Relaxed structures from a DFT study of interstitial O in a stack of monoclinic HfO2(010) between Pt(111) electrodes

They can include metastable forms and reference structures, such as a clean host or a free molecule. Learned potentials proposed many of the starting structures, and made any amorphous part.

A periodic cell (Hf56O113Pt80), relaxed in r2SCAN:
249
Lattice="10.9768 0 0 3.1423 9.7328 0 -0.1696 0.1661 30.4492" pbc="T T T"
Pt 7.552 2.189 0.043
Pt 10.287 2.291 0.029
Pt 9.342 9.622 0.016
Pt 5.151 7.134 0.09
Pt 11.999 9.572 0.052
Pt 3.804 9.659 0.097
Pt 2.366 7.184 0.161
Pt 3.464 1.469 2.243
Pt 2.174 3.907 2.227
Pt 4.918 3.862 2.22
Pt 10.417 3.882 2.232
Pt 9.143 6.335 2.249
Pt 0.722 1.511 2.308
Pt 7.688 3.862 2.31
Pt 3.695 6.297 2.297
Pt 6.435 6.294 2.262
Pt 11.933 6.373 2.312
Pt 5.148 8.794 2.301
Pt 6.168 1.439 2.359
Pt 8.94 1.449 2.428
Pt 7.892 8.753 2.354
Pt 10.624 8.77 2.45
Pt 13.381 8.776 2.428
Pt 10.499 5.467 4.368
Pt 3.55 3.03 4.502
Pt 5.036 5.461 4.509
Pt 2.088 0.592 4.585
Pt 4.819 0.579 4.628
Pt 6.307 3.004 4.555
Pt 11.799 3.055 4.625
Pt 2.286 5.455 4.596
Pt 7.795 5.476 4.577
Pt 3.759 7.886 4.64
Pt 6.509 7.882 4.571
Pt 7.594 0.594 4.742
Pt 10.338 0.613 4.691
Pt 9.052 3.048 4.68
Pt 9.288 7.906 4.662
Pt 12.021 7.898 4.735
O 10.522 5.476 6.388
Pt 6.384 4.606 6.748
Pt 4.901 2.155 6.834
Pt 3.725 4.608 6.798
Pt 5.175 7.049 6.832
Pt 2.224 2.048 6.893
Pt 7.991 7.011 6.892
Pt 3.868 9.433 6.941
Pt 6.618 9.38 6.904
Pt 7.666 2.163 7.001
Pt 10.423 2.153 6.99
Pt 12.079 4.446 7.031
Pt 2.441 7.042 7.008
Pt 9.326 9.567 7.027
Pt 8.965 4.423 7.104
Pt 10.699 7.333 7.11
Pt 12.148 9.551 7.115
Pt 5.152 3.809 8.989
Pt 3.524 1.154 9.15
Pt 2.44 3.706 9.146
Pt 6.548 6.176 9.088
Pt 0.7 1.183 9.191
Pt 6.349 1.408 9.201
Pt 3.816 6.234 9.23
Pt 12.069 6.155 9.281
Pt 7.934 8.444 9.294
Pt 5.182 8.552 9.378
Pt 10.692 8.652 9.417
Pt 10.624 3.768 9.463
Pt 7.907 3.906 9.476
Pt 9.404 6.179 9.54
Pt 13.439 8.568 9.52
Pt 9.032 1.337 9.609
O 3.559 0.898 11.168
O 0.843 1.187 11.212
O 6.301 1.839 11.154
O 2.497 3.586 11.154
O 4.385 5.973 11.208
O 7.777 7.997 11.429
O 7.526 4.387 11.484
O 10.295 8.905 11.45
Hf 11.586 3.053 11.799
Hf 6.353 6.169 11.832
Hf 5.316 0.301 12.017
Hf 12.36 8.856 11.951
Hf 9.581 7.017 12.238
Hf 7.922 2.534 12.255
Hf 5.223 9.671 12.262
Hf 3.512 4.66 12.496
O 11.673 7.184 12.747
O 9.956 2.499 12.878
O 5.489 4.835 13.118
O 3.073 9.049 13.196
O 5.447 7.761 13.274
O 3.764 0.14 13.425
O 8.547 0.484 13.359
O 1.478 4.13 13.39
O 7.782 6.479 13.416
O 6.205 1.62 13.497
O 10.075 5.447 13.478
O 1.416 1.41 13.593
O 3.863 3.022 13.647
O 2.997 6.119 13.747
O 9.247 8.603 13.652
O 7.766 3.524 13.979
Hf 10.402 1.08 14.367
Hf 11.949 5.88 14.4
Hf 7.291 8.25 14.532
Hf 5.718 3.412 14.572
Hf 3.859 7.593 14.815
Hf 2.318 2.717 14.946
Hf 8.587 5.123 14.931
Hf 7.012 0.298 14.953
O 12.787 7.489 15.439
O 11.215 2.561 15.541
O 6.541 4.983 15.642
O 8.198 9.744 15.716
O 8.901 0.845 15.896
O 5.746 8.109 15.915
O 3.428 9.382 15.919
O 1.853 4.503 15.997
O 10.492 5.689 15.963
O 8.136 6.912 16.047
O 6.549 2.028 16.099
O 4.219 3.251 16.086
O 2.629 1.288 16.35
O 4.149 6.23 16.358
O 10.496 8.583 16.35
O 8.9 3.787 16.454
Hf 12.495 8.764 16.995
Hf 4.644 1.431 17.103
Hf 10.922 3.899 17.051
Hf 6.189 6.329 17.079
Hf 8.1 2.25 17.525
Hf 3.376 4.679 17.493
Hf 9.674 7.093 17.499
Hf 4.935 9.52 17.469
O 11.714 7.221 18.118
O 10.121 2.361 18.161
O 5.38 4.83 18.201
O 6.941 9.657 18.191
O 1.48 4.085 18.518
O 3.047 8.952 18.477
O 8.525 0.427 18.577
O 6.169 1.651 18.59
O 3.821 2.866 18.639
O 10.106 5.309 18.617
O 7.741 6.521 18.55
O 5.379 7.738 18.598
O 1.482 1.143 18.953
O 7.742 3.587 18.997
O 3.046 6.02 18.99
O 9.344 8.444 18.986
Hf 10.435 0.996 19.626
Hf 12.002 5.887 19.634
Hf 5.718 3.456 19.664
Hf 7.303 8.309 19.655
Hf 6.989 0.261 20.076
Hf 2.291 2.666 20.072
Hf 8.562 5.127 20.093
Hf 3.852 7.553 20.068
O 11.252 2.518 20.738
O 12.79 7.439 20.728
O 6.541 4.972 20.779
O 8.113 9.842 20.757
O 8.892 0.823 21.089
O 4.197 3.264 21.131
O 10.466 5.722 21.117
O 5.769 8.122 21.108
O 1.828 4.473 21.17
O 8.114 6.91 21.224
O 3.421 9.35 21.174
O 6.529 2.036 21.256
O 8.912 3.727 21.516
O 4.183 6.196 21.543
O 2.65 1.309 21.555
O 10.436 8.66 21.598
Hf 10.898 3.891 22.197
Hf 6.195 6.345 22.238
Hf 12.476 8.787 22.224
Hf 4.655 1.465 22.258
Hf 3.355 4.653 22.633
Hf 8.079 2.219 22.686
Hf 9.66 7.135 22.68
Hf 4.957 9.525 22.654
O 10.102 2.373 23.334
O 5.341 4.849 23.373
O 11.68 7.255 23.351
O 7.019 9.652 23.363
O 3.808 2.873 23.724
O 1.447 4.07 23.698
O 10.08 5.303 23.699
O 7.746 6.599 23.738
O 5.386 7.732 23.725
O 3.038 8.924 23.67
O 8.506 0.433 23.759
O 6.178 1.624 23.849
O 7.677 3.679 23.991
O 1.516 1.128 24.139
O 2.986 6.021 24.093
O 9.42 8.399 24.324
Hf 10.439 0.991 24.783
Hf 5.685 3.456 24.796
Hf 11.968 5.848 24.769
Hf 7.359 8.369 24.867
Hf 8.521 5.16 25.151
Hf 3.887 7.488 25.176
Hf 2.316 2.687 25.274
Hf 7.053 0.241 25.429
O 6.578 4.94 25.887
O 11.296 2.421 25.962
O 12.865 7.189 26.127
O 8.184 9.828 26.051
O 8.935 0.717 26.196
O 4.207 3.131 26.21
O 10.361 5.683 26.163
O 5.759 8.123 26.182
O 3.423 9.219 26.235
O 8.931 3.542 26.294
O 1.752 4.424 26.354
O 4.259 6.033 26.618
O 8.084 6.904 26.576
O 6.559 2.028 26.698
O 2.614 1.336 26.765
O 10.599 8.533 27.048
Hf 10.702 3.793 27.311
Hf 6.202 6.307 27.407
Hf 4.569 1.524 27.453
Hf 12.668 8.968 27.471
Hf 4.996 9.433 27.731
Hf 2.629 5.64 27.782
Hf 9.8 6.842 27.881
Hf 7.762 3.185 27.958
O 8.931 4.966 28.333
O 11.498 5.451 28.35
O 6.304 4.573 28.4
O 6.904 9.618 28.438
O 9.685 2.48 28.463
O 5.042 7.535 28.54
O 2.238 7.395 28.593
O 3.23 9.883 28.557
Pt 4.688 2.401 30.103
Pt 3.384 4.796 30.185
Pt 1.952 2.48 30.296
Pt 6.065 4.757 30.436
Pt 11.675 4.926 30.403
Pt 8.889 4.962 30.436
Pt 7.72 7.37 30.359
Pt 10.405 7.42 30.44
Pt 6.486 9.818 30.445

A periodic cell (Hf56O113Pt80), relaxed in r2SCAN:
249
Lattice="10.9768 0 0 3.1423 9.7328 0 -0.1696 0.1661 30.4492" pbc="T T T"
Pt 10.313 2.283 0.016
Pt 9.075 4.776 0.04
Pt 9.354 9.596 0.014
Pt 7.571 2.166 0.054
Pt 5.162 7.113 0.081
Pt 10.569 7.209 0.061
Pt 12.001 9.538 0.062
Pt 3.816 9.65 0.061
Pt 2.356 7.146 0.175
Pt 0.757 1.487 2.245
Pt 3.484 1.495 2.204
Pt 2.172 3.908 2.206
Pt 4.934 3.867 2.229
Pt 10.417 3.838 2.281
Pt 7.696 3.852 2.316
Pt 3.7 6.281 2.301
Pt 6.456 6.288 2.266
Pt 5.189 8.797 2.252
Pt 7.895 8.769 2.311
Pt 6.186 1.438 2.365
Pt 8.951 1.411 2.416
Pt 9.184 6.308 2.375
Pt 11.918 6.339 2.417
Pt 13.434 8.773 2.368
Pt 10.636 8.759 2.467
Pt 3.551 3.038 4.49
Pt 5.045 5.438 4.537
Pt 6.487 7.884 4.544
Pt 2.126 0.578 4.567
Pt 4.801 0.648 4.622
Pt 11.822 2.905 4.565
Pt 6.303 3.007 4.582
Pt 10.533 5.182 4.605
Pt 2.294 5.463 4.599
Pt 7.817 5.454 4.591
Pt 3.87 7.9 4.595
Pt 9.114 8.027 4.607
Pt 10.387 0.6 4.674
Pt 9.021 2.951 4.666
Pt 12.237 8.028 4.701
Pt 7.594 0.579 4.78
O 10.649 7.024 5.394
Pt 4.92 2.144 6.848
Pt 3.658 4.609 6.789
Pt 6.473 4.612 6.777
Pt 5.166 7.031 6.829
Pt 2.196 2.123 6.869
Pt 11.881 4.56 6.901
Pt 7.976 7.021 6.89
Pt 3.85 9.432 6.938
Pt 6.61 9.398 6.898
Pt 10.42 2.138 6.987
Pt 7.715 2.167 6.996
Pt 9.168 4.559 6.989
Pt 2.454 7.029 7.041
Pt 9.338 9.43 7.058
Pt 12.089 9.429 7.128
Pt 10.719 6.943 7.388
Pt 5.103 3.841 8.966
Pt 3.535 1.221 9.131
Pt 2.362 3.847 9.069
Pt 6.533 6.208 9.088
Pt 0.715 1.236 9.172
Pt 6.344 1.448 9.167
Pt 3.786 6.278 9.262
Pt 7.94 8.472 9.309
Pt 5.186 8.59 9.343
Pt 10.597 3.811 9.432
Pt 7.896 3.926 9.367
Pt 13.457 8.628 9.536
Pt 10.711 8.729 9.454
Pt 9.035 1.377 9.576
Pt 9.342 6.181 9.642
Pt 12.044 6.259 9.589
O 6.297 1.835 11.126
O 2.447 3.678 11.088
O 3.548 0.935 11.157
O 0.864 1.237 11.198
O 4.394 5.996 11.216
O 7.502 4.366 11.422
O 7.75 8.03 11.44
O 10.281 8.926 11.471
Hf 11.557 3.097 11.767
Hf 6.362 6.163 11.821
Hf 5.298 0.317 12.011
Hf 12.352 8.854 11.964
Hf 7.911 2.538 12.233
Hf 9.575 7.03 12.255
Hf 5.218 9.694 12.253
Hf 3.499 4.668 12.479
O 11.657 7.209 12.796
O 9.948 2.502 12.853
O 5.485 4.831 13.098
O 3.066 9.056 13.187
O 5.443 7.776 13.274
O 3.753 0.158 13.421
O 8.542 0.493 13.358
O 1.471 4.131 13.374
O 7.778 6.479 13.407
O 6.201 1.63 13.481
O 10.072 5.444 13.477
O 1.409 1.398 13.604
O 3.85 3.028 13.624
O 2.994 6.12 13.738
O 9.228 8.615 13.656
O 7.759 3.536 13.953
Hf 10.395 1.09 14.358
Hf 11.946 5.875 14.408
Hf 7.278 8.258 14.522
Hf 5.71 3.418 14.556
Hf 3.856 7.598 14.809
Hf 7.003 0.305 14.949
Hf 2.311 2.718 14.934
Hf 8.58 5.124 14.926
O 12.788 7.483 15.445
O 11.204 2.574 15.528
O 6.534 4.987 15.629
O 8.186 9.754 15.71
O 8.894 0.849 15.893
O 5.739 8.115 15.912
O 3.42 9.386 15.912
O 1.847 4.504 15.99
O 10.485 5.691 15.963
O 8.128 6.916 16.038
O 6.543 2.035 16.089
O 4.211 3.253 16.069
O 2.618 1.297 16.349
O 4.147 6.231 16.349
O 10.489 8.587 16.343
O 8.89 3.789 16.448
Hf 10.914 3.901 17.049
Hf 12.489 8.767 16.988
Hf 4.636 1.437 17.097
Hf 6.184 6.332 17.07
Hf 8.092 2.25 17.52
Hf 3.372 4.681 17.485
Hf 9.666 7.097 17.493
Hf 4.927 9.524 17.463
O 11.704 7.226 18.115
O 10.115 2.361 18.154
O 5.377 4.829 18.191
O 6.934 9.662 18.186
O 1.473 4.088 18.512
O 7.736 6.524 18.544
O 3.04 8.955 18.472
O 8.517 0.43 18.575
O 6.162 1.653 18.584
O 3.814 2.871 18.632
O 10.099 5.311 18.614
O 5.372 7.74 18.593
O 1.475 1.145 18.951
O 7.737 3.586 18.995
O 3.04 6.022 18.983
O 9.337 8.448 18.982
Hf 10.427 0.998 19.623
Hf 11.995 5.889 19.629
Hf 7.296 8.313 19.649
Hf 5.711 3.458 19.658
Hf 6.982 0.263 20.075
Hf 2.283 2.668 20.067
Hf 8.555 5.129 20.09
Hf 3.846 7.555 20.062
O 11.242 2.522 20.733
O 12.784 7.44 20.725
O 6.533 4.977 20.77
O 8.105 9.845 20.753
O 8.885 0.824 21.088
O 4.19 3.266 21.124
O 10.459 5.723 21.116
O 5.763 8.124 21.103
O 1.82 4.474 21.167
O 8.107 6.912 21.22
O 3.414 9.353 21.167
O 6.522 2.038 21.254
O 8.901 3.732 21.519
O 4.175 6.199 21.54
O 2.642 1.312 21.552
O 10.428 8.66 21.597
Hf 10.889 3.892 22.194
Hf 6.19 6.348 22.233
Hf 12.469 8.787 22.221
Hf 4.647 1.468 22.255
Hf 3.347 4.655 22.628
Hf 4.949 9.527 22.649
Hf 8.07 2.22 22.687
Hf 9.654 7.134 22.679
O 10.094 2.373 23.33
O 5.336 4.848 23.362
O 11.674 7.255 23.352
O 7.012 9.653 23.361
O 3.799 2.876 23.72
O 1.436 4.071 23.696
O 10.072 5.304 23.704
O 7.741 6.6 23.736
O 5.381 7.732 23.721
O 3.033 8.921 23.662
O 8.499 0.433 23.759
O 6.17 1.625 23.849
O 7.672 3.675 24
O 1.506 1.131 24.132
O 2.977 6.016 24.094
O 9.415 8.397 24.326
Hf 10.432 0.99 24.78
Hf 5.678 3.462 24.794
Hf 11.955 5.845 24.77
Hf 7.353 8.369 24.863
Hf 8.512 5.163 25.158
Hf 3.888 7.479 25.17
Hf 2.305 2.69 25.269
Hf 7.044 0.241 25.43
O 6.56 4.96 25.874
O 11.283 2.425 25.957
O 8.178 9.826 26.048
O 12.859 7.183 26.132
O 8.927 0.709 26.197
O 4.199 3.133 26.206
O 10.351 5.682 26.174
O 5.757 8.116 26.179
O 3.419 9.211 26.216
O 8.915 3.55 26.311
O 1.743 4.424 26.358
O 4.248 6.033 26.623
O 8.082 6.894 26.587
O 2.607 1.33 26.748
O 6.553 2.025 26.703
O 10.589 8.524 27.066
Hf 10.696 3.795 27.319
Hf 4.561 1.525 27.446
Hf 6.199 6.308 27.416
Hf 12.659 8.942 27.449
Hf 4.987 9.431 27.717
Hf 2.619 5.64 27.785
Hf 9.781 6.832 27.909
Hf 7.761 3.17 27.973
O 6.313 4.566 28.395
O 8.939 4.954 28.369
O 11.487 5.448 28.365
O 6.895 9.616 28.426
O 9.686 2.47 28.465
O 5.02 7.533 28.533
O 3.213 9.864 28.532
O 2.2 7.385 28.613
Pt 4.71 2.384 30.093
Pt 1.978 2.468 30.223
Pt 3.405 4.783 30.177
Pt 7.732 7.333 30.343
Pt 6.083 4.744 30.436
Pt 11.704 4.9 30.418
Pt 6.492 9.798 30.429
